Relaxed surfaces of Mo3NbN (P4/nmm)

Miller indices refer to the conventional cell with roughly a = 3.1 Å, c = 14.2 Å. A slab's termination, or an adsorbate's site, needn't be the most stable one. Unless it was free, the lattice is the bulk crystal's, which may come from another functional.

A (001) slab (6 Mo, 2 N and 2 Nb atoms), relaxed in r2SCAN:
10
Lattice="3.1161 0 0 0 3.1161 0 0 0 26.9169" pbc="T T F"
N 0.779 0.779 7.387
Nb 2.337 2.337 7.707
Mo 0.779 0.779 9.532
Mo 2.337 2.337 11.049
Mo 0.779 0.779 12.683
Mo 2.337 2.337 14.234
Mo 0.779 0.779 15.868
Mo 2.337 2.337 17.385
Nb 0.779 0.779 19.21
N 2.337 2.337 19.53
